Relaxed point defects in Ti5TaN6 (C2/m)

Each is one defect in a periodic cell, named by the atoms that it adds and removes. Nearby atoms may have rearranged, and its site needn't be the most stable one. Unless it was free, the lattice is the bulk crystal's, which may come from another functional.

As in place of one N atom (AsN47Ta8Ti40), relaxed in r2SCAN:
96
Lattice="3.4917 0 -9.8411 -10.4436 0 -0.0136 5.2218 9.0484 0.0068" pbc="T T T"
Ti 3.487 0 -9.835
Ti -4.333 4.526 -9.835
Ti 0.889 4.522 -9.829
N -3.371 0 -8.694
N 1.747 0 -8.65
N -6.078 1.526 -8.651
N 1.705 3.066 -8.674
N -3.517 5.983 -8.681
N -0.857 1.526 -8.629
N -3.473 2.989 -8.633
N -0.854 4.532 -8.637
N 4.368 4.516 -8.63
N 1.749 6.059 -8.626
N -0.856 7.522 -8.644
N 4.364 7.522 -8.622
Ta -5.049 0 -7.507
Ti 2.543 1.662 -7.516
Ti -2.678 7.386 -7.523
Ta 0.013 0 -7.384
Ti -2.582 1.497 -7.392
Ti -5.211 3.009 -7.398
Ti 0.01 3.033 -7.391
Ta -2.612 4.513 -7.397
Ta 2.609 4.535 -7.39
Ti 0.011 6.04 -7.392
Ti 5.232 6.016 -7.384
Ti 2.64 7.552 -7.385
N -4.314 1.535 -6.16
N -1.727 3.01 -6.155
N 0.908 7.514 -6.153
As -7.011 0 -6.12
N -1.743 0 -6.136
N 0.856 1.532 -6.146
N 3.5 3.037 -6.142
N -4.355 4.524 -6.143
N 0.867 4.524 -6.137
N -1.722 6.012 -6.149
N 3.495 6.039 -6.148
N 6.078 7.516 -6.139
Ti -3.482 0 -4.932
Ti -0.892 1.538 -4.921
Ti -3.468 3.008 -4.921
Ti 1.742 2.978 -4.913
Ti -6.072 4.54 -4.92
Ti -0.85 4.508 -4.913
Ti 1.754 6.041 -4.914
Ti -3.48 6.07 -4.92
Ti 4.329 7.51 -4.914
Ti 1.533 0 -4.768
Ti -5.99 1.685 -4.825
Ti -0.768 7.364 -4.819
N -5.187 0 -3.697
N -0.071 0 -3.656
N -7.845 1.529 -3.683
N -2.625 1.527 -3.69
N -0.007 2.987 -3.689
N -5.191 3.062 -3.658
N -2.585 4.536 -3.704
N 2.636 4.513 -3.697
N 0.031 5.987 -3.651
N -5.229 6.061 -3.696
N -2.623 7.52 -3.676
N 2.597 7.522 -3.683
Ta -6.954 0 -2.48
Ta -1.742 0 -2.462
Ti -4.346 1.515 -2.463
Ti -6.952 3.02 -2.463
Ti -1.736 3.025 -2.458
Ta -4.351 4.533 -2.475
Ta 0.871 4.515 -2.468
Ti -1.73 6.028 -2.456
Ti 3.486 6.024 -2.451
Ti 0.875 7.533 -2.456
Ti 0.859 1.505 -2.438
Ti -4.363 7.543 -2.445
N -8.713 0 -1.229
N -3.497 0 -1.219
N -6.073 1.521 -1.243
N -0.876 1.521 -1.22
N -3.473 3.021 -1.233
N 1.753 3.003 -1.222
N -6.102 4.523 -1.223
N -0.88 4.526 -1.216
N -3.469 6.045 -1.228
N 1.749 6.028 -1.226
N -0.851 7.527 -1.236
N 4.345 7.528 -1.213
Ti -5.227 0 -0.007
Ti -7.82 1.528 -0.023
Ti -2.618 1.546 -0.005
Ti -5.219 2.994 -0.014
Ti -0.005 2.994 -0.007
Ti -5.227 6.055 -0.013
Ti 0.003 6.054 -0.008
Ti -2.598 7.52 -0.016
Ti 2.604 7.502 0.002
